HfTlAlBi2 (P-4m2)

HfTlAlBi2 was derived from TiTlAlAs2 (P-4m2; itself a randomly generated crystal) by replacing Ti by Hf, then replacing As by Bi.

Method
We optimised the atoms and lattice with plane-wave PBEsol in Quantum ESPRESSO, keeping the symmetry. For comparison we relaxed it with the machine-learned potential PET-OMAD-S and PBE (VASP).

Computing times, on virtual CPUs of a shared server
Method | k-points | One run
PBEsol (Quantum ESPRESSO) | 9×9×5 | 2.2 min on 8 CPUs
PBE (VASP) | 9×9×5 | not given
r2SCAN+rVV10 (VASP) | 9×9×5 | not given
PET-OMAD-S | n/a | under 1 s on 1 CPU
One run is the wall time to compute the 5-atom cell from scratch, at fixed geometry with those k-points, plus any analysis of its bands, orbitals and charges, which differs between methods.

The density of states is a broadened average over interpolated bands, and can be 20% or more from the value at the Fermi level itself.

Structure
The crystal is tetragonal (P-4m2). Its primitive cell in POSCAR format:
HfTlAlBi2
1.0
4.1506 0 0
0 4.1506 0
0 0 9.0072
Al Hf Bi Tl
1 1 2 1
Direct
0 0 0
0.5 0.5 0
0.5 0 0.2318
0 0.5 0.7682
0 0 0.5

Stability
At 0 K, local-orbital PBEsol in the program CP2K finds almost no stiffness against one strain. In PBEsol it is unstable against its elements.

Properties
Property | PBEsol | PET-OMAD-S | PBE
Formation energy (eV/atom) | 0.151 | 0.145 | 0.121
Volume per atom (Å³) | 31.03 | 30.96 | 33.07
Density of states at E_F (states/eV per atom) | 0.69 | n/a | 0.73
Highest phonon at Γ (cm⁻¹) | n/a | 270 | n/a

It has no band gap in PBEsol, and the states at the Fermi level are mainly Hf d and Bi p.